Relaxed structures from a DFT study of one Na atom on free-standing monolayer 1T-TiS2 with one S vacancy in the upper face

They can include metastable forms and reference structures, such as a clean host or a free molecule. Learned potentials proposed many of the starting structures, and made any amorphous part.

A slab (NaS31Ti16, net moment 1 μB), relaxed in r2SCAN+rVV10:
48
Lattice="13.645 0 0 -6.8225 11.8169 0 0 0 17" pbc="T T F"
S 3.555 2.12 6.114
S 10.089 2.12 6.113
S 6.823 7.789 6.102
S 6.821 2.055 6.223
S -1.706 5.012 6.244
S 1.707 5.01 6.244
S 5.138 4.982 6.215
S 8.504 4.981 6.212
S -3.393 7.949 6.246
S 3.396 7.95 6.244
S -1.677 10.904 6.249
S 1.677 10.905 6.246
S 0 1.981 6.281
S 0 7.957 6.256
S -5.161 10.932 6.285
S 5.164 10.932 6.286
Ti 1.992 1.222 7.412
Ti 11.651 1.226 7.411
Ti 6.825 9.601 7.385
Ti -0.004 3.971 7.635
Ti 5.046 6.886 7.624
Ti 8.599 6.882 7.628
Ti 1.677 6.959 7.645
Ti -3.378 9.954 7.613
Ti 3.377 9.958 7.607
Ti 5.21 1.06 7.686
Ti 8.436 1.06 7.682
Ti 6.825 3.974 7.671
Ti 3.452 4.092 7.656
Ti 10.189 4.096 7.654
Ti -1.685 6.958 7.653
Ti -0.001 9.902 7.695
S 3.351 0.115 9.005
S 10.292 0.114 9.002
S 1.716 2.958 8.999
S 11.929 2.958 9.001
S -5.17 8.986 9.002
S 5.167 8.985 8.997
S 6.822 0.045 9.122
S 5.121 3.034 9.077
S 8.521 3.033 9.078
S -3.388 6 9.101
S 0.002 5.959 9.064
S 3.391 5.999 9.096
S 6.821 5.96 9.062
S -1.729 8.948 9.071
S 1.729 8.946 9.067
Na 6.822 7.941 10.898

A slab (NaS31Ti16, net moment 1 μB), relaxed in r2SCAN+rVV10:
48
Lattice="13.645 0 0 -6.8225 11.8169 0 0 0 17" pbc="T T F"
S 3.478 2.093 6.103
S 10.016 2.095 6.121
S 6.748 7.759 6.103
S 6.755 2.041 6.219
S 8.432 4.946 6.219
S -1.786 4.967 6.239
S 1.633 4.972 6.237
S 5.063 4.955 6.219
S -3.474 7.887 6.213
S -0.07 7.918 6.24
S 3.333 7.917 6.237
S -1.745 10.882 6.213
S 1.628 10.88 6.239
S -0.079 1.956 6.275
S -5.255 10.912 6.26
S 5.089 10.908 6.275
Ti 1.908 1.196 7.393
Ti 11.575 1.195 7.419
Ti 6.741 9.567 7.392
Ti -3.46 9.875 7.483
Ti -0.074 3.941 7.637
Ti -1.752 6.891 7.633
Ti 1.625 6.94 7.622
Ti 4.99 6.859 7.65
Ti -0.021 9.888 7.633
Ti 3.372 9.91 7.637
Ti 5.147 1.049 7.661
Ti 8.356 1.037 7.674
Ti 6.75 3.981 7.695
Ti 3.378 4.066 7.65
Ti 10.102 4.061 7.675
Ti 8.488 6.835 7.66
S 3.268 0.071 8.978
S 10.219 0.084 9.006
S 1.641 2.925 8.993
S 11.859 2.925 9.006
S -1.804 8.919 9.026
S 5.11 8.934 8.993
S 8.395 8.951 8.978
S 6.741 0.004 9.101
S 5.04 3.001 9.074
S 8.443 3.003 9.09
S -0.071 5.933 9.051
S 3.314 5.965 9.09
S 6.743 5.951 9.073
S 10.189 5.977 9.101
S 1.649 8.912 9.051
Na -3.522 9.912 10.897

A slab (NaS31Ti16, net moment 1 μB), relaxed in r2SCAN+rVV10:
48
Lattice="13.645 0 0 -6.8225 11.8169 0 0 0 17" pbc="T T F"
Na 6.82 9.906 6.102
S 3.552 2.05 7.899
S 10.088 2.05 7.895
S 6.821 7.74 7.936
S 6.819 1.994 8.017
S -1.714 4.943 8.013
S 1.71 4.941 8.015
S 5.134 4.925 8.015
S 8.502 4.925 8.012
S -3.408 7.881 8.043
S -0.001 7.882 8.028
S 3.407 7.881 8.042
S -1.7 10.824 8.043
S 1.696 10.824 8.042
S -0.003 1.909 8.056
S -5.176 10.844 8.116
S 5.172 10.845 8.117
Ti 1.992 1.17 9.212
Ti 11.647 1.175 9.211
Ti 6.824 9.499 9.336
Ti -0.002 3.917 9.403
Ti 3.46 4.027 9.447
Ti 10.181 4.03 9.443
Ti -1.688 6.882 9.431
Ti 1.68 6.886 9.426
Ti 0 9.845 9.441
Ti 5.21 0.988 9.466
Ti 8.43 0.988 9.461
Ti 6.823 3.941 9.49
Ti 5.047 6.811 9.483
Ti 8.593 6.808 9.484
Ti -3.382 9.837 9.476
Ti 3.384 9.84 9.474
S 3.344 0.048 10.789
S 10.295 0.048 10.788
S 1.704 2.896 10.78
S 11.934 2.898 10.78
S -0.001 5.884 10.834
S 5.147 8.879 10.847
S 8.494 8.878 10.849
S 5.115 2.962 10.863
S 8.524 2.961 10.862
S -3.366 5.917 10.896
S 3.364 5.916 10.895
S 6.82 5.907 10.865
S -1.708 8.861 10.86
S 1.704 8.861 10.858
S -0.001 11.788 10.898

A slab (NaS31Ti16, net moment 1 μB), relaxed in r2SCAN+rVV10:
48
Lattice="13.645 0 0 -6.8225 11.8169 0 0 0 17" pbc="T T F"
Na -3.412 11.708 6.134
S 3.547 2.058 7.865
S 10.088 2.053 7.864
S 6.822 7.716 7.856
S 6.813 1.987 7.979
S -1.711 4.941 8
S 1.698 4.934 7.993
S 5.132 4.914 7.965
S 8.504 4.915 7.973
S -3.399 7.883 8.015
S -0.004 7.879 8.009
S 3.396 7.87 7.985
S -1.687 10.813 8.019
S 1.686 10.825 7.997
S 5.165 10.863 8.026
S 0.003 1.906 8.054
S -5.169 10.863 8.057
Ti 1.987 1.165 9.21
Ti 11.641 1.154 9.173
Ti 6.799 9.506 9.168
Ti 8.429 0.989 9.42
Ti -0.01 3.917 9.405
Ti 6.824 3.945 9.449
Ti 3.447 4.046 9.418
Ti 10.183 4.024 9.42
Ti 5.06 6.81 9.401
Ti 8.571 6.807 9.422
Ti -1.693 6.878 9.423
Ti 1.694 6.897 9.392
Ti 0.051 9.822 9.435
Ti 3.444 9.865 9.379
Ti 5.222 0.991 9.461
Ti -3.414 9.816 9.474
S 5.17 8.885 10.748
S 3.351 0.045 10.775
S 10.289 0.039 10.751
S 1.713 2.904 10.768
S 11.924 2.885 10.755
S 5.111 2.968 10.822
S 8.517 2.959 10.827
S 0.003 5.89 10.817
S 6.815 5.907 10.821
S -1.713 8.868 10.834
S 1.735 8.867 10.814
S 8.441 8.894 10.761
S -3.391 5.922 10.862
S 3.383 5.933 10.851
S 0.006 11.779 10.866

A slab (NaS31Ti16, net moment 1 μB), relaxed in r2SCAN+rVV10:
48
Lattice="13.645 0 0 -6.8225 11.8169 0 0 0 17" pbc="T T F"
Na 13.642 0.001 6.129
S 3.552 2.053 7.882
S 10.089 2.053 7.88
S 6.82 7.715 7.883
S 6.819 1.995 7.991
S -1.71 4.939 8.003
S 1.708 4.937 8.005
S 5.133 4.915 7.994
S 8.504 4.915 7.991
S -3.403 7.87 8.006
S -0.001 7.879 8.001
S 3.401 7.87 8.005
S -1.694 10.829 8.006
S 1.69 10.828 8.004
S -0.002 1.933 8.053
S -5.151 10.851 8.053
S 5.147 10.852 8.054
Ti 2.008 1.158 9.206
Ti 11.631 1.162 9.206
Ti 6.823 9.498 9.207
Ti 5.215 0.986 9.442
Ti 8.425 0.987 9.438
Ti -0.004 3.973 9.426
Ti 3.458 4.025 9.442
Ti 10.183 4.027 9.438
Ti 5.066 6.809 9.443
Ti 8.577 6.806 9.443
Ti -1.703 6.896 9.399
Ti 1.696 6.898 9.394
Ti -3.382 9.829 9.43
Ti -0.002 9.847 9.401
Ti 3.379 9.833 9.427
Ti 6.824 3.938 9.469
S 3.353 0.034 10.769
S 10.286 0.034 10.768
S 1.704 2.892 10.766
S 11.937 2.893 10.767
S 5.117 2.957 10.845
S 8.523 2.958 10.845
S -0.001 5.903 10.824
S 6.82 5.906 10.845
S -1.714 8.867 10.827
S 1.71 8.866 10.824
S 5.17 8.895 10.767
S 8.47 8.896 10.769
S -3.377 5.93 10.871
S 3.377 5.928 10.869
S -0.002 11.778 10.871

A slab (NaS31Ti16, net moment 1 μB), relaxed in r2SCAN+rVV10:
48
Lattice="13.645 0 0 -6.8225 11.8169 0 0 0 17" pbc="T T F"
S 3.483 2.014 6.101
S 10.027 2.021 6.113
S 6.76 7.68 6.114
S 6.758 1.964 6.212
S -1.787 4.914 6.247
S 1.629 4.902 6.244
S 5.075 4.879 6.214
S 8.451 4.885 6.224
S 3.332 7.835 6.244
S -1.764 10.781 6.247
S 1.624 10.789 6.244
S -0.069 1.88 6.285
S -3.463 7.819 6.25
S -0.074 7.839 6.258
S -5.23 10.822 6.284
S 5.101 10.827 6.28
Ti 1.915 1.106 7.385
Ti 11.582 1.114 7.411
Ti 6.755 9.483 7.412
Ti 5.157 0.932 7.627
Ti -0.118 3.911 7.609
Ti 3.379 4.005 7.621
Ti 1.629 6.885 7.646
Ti -3.493 9.766 7.615
Ti 3.376 9.836 7.634
Ti 8.365 0.946 7.655
Ti 6.789 3.922 7.672
Ti 10.117 3.983 7.682
Ti 5 6.783 7.657
Ti 8.504 6.778 7.686
Ti -1.76 6.867 7.697
Ti -0.052 9.799 7.654
S 10.221 0.007 9.001
S 11.864 2.847 9.003
S 1.622 2.851 8.996
S 5.113 8.854 8.999
S 8.392 8.859 9.006
S -3.548 11.804 9.001
S 5.067 2.932 9.061
S 8.452 2.922 9.078
S -0.065 5.848 9.068
S 3.319 5.881 9.096
S 6.751 5.867 9.078
S 10.19 5.888 9.123
S -1.795 8.843 9.072
S 1.657 8.837 9.064
S -0.073 11.753 9.101
Na 3.351 1.941 10.899

A slab (S31Ti16), relaxed in r2SCAN+rVV10:
47
Lattice="13.645 0 0 -6.8225 11.8169 0 0 0 17" pbc="T T F"
S 3.549 2.127 7.005
S 10.092 2.127 7.001
S 6.821 7.795 7.005
S 6.818 2.078 7.132
S -1.716 5.005 7.124
S 1.72 5.001 7.13
S 8.506 4.994 7.143
S -3.403 7.934 7.131
S 3.412 7.935 7.133
S -0.001 7.951 7.119
S -5.148 10.925 7.129
S -1.683 10.903 7.13
S 1.687 10.905 7.124
S -0.001 1.97 7.164
S 5.125 4.998 7.154
S 5.164 10.936 7.15
Ti 1.986 1.191 8.279
Ti 11.652 1.209 8.289
Ti 6.835 9.623 8.266
Ti -0.012 3.991 8.491
Ti -1.69 6.974 8.533
Ti 1.672 6.981 8.509
Ti -3.407 9.927 8.517
Ti 3.407 9.942 8.502
Ti 5.21 1.049 8.564
Ti 8.434 1.056 8.56
Ti 6.827 4.013 8.623
Ti 3.44 4.077 8.579
Ti 10.195 4.086 8.564
Ti 5.066 6.915 8.585
Ti 8.585 6.907 8.575
Ti 0 9.917 8.551
S 3.337 0.108 9.882
S 10.299 0.107 9.882
S 1.715 2.947 9.864
S 11.935 2.954 9.873
S 0.004 5.958 9.931
S -1.727 8.941 9.946
S 1.728 8.938 9.936
S 5.194 8.974 9.862
S 8.453 8.982 9.871
S 6.82 0.038 9.999
S 5.109 3.024 9.978
S 8.53 3.027 9.981
S -3.39 5.994 9.994
S 3.395 5.99 9.985
S 6.822 5.995 9.978
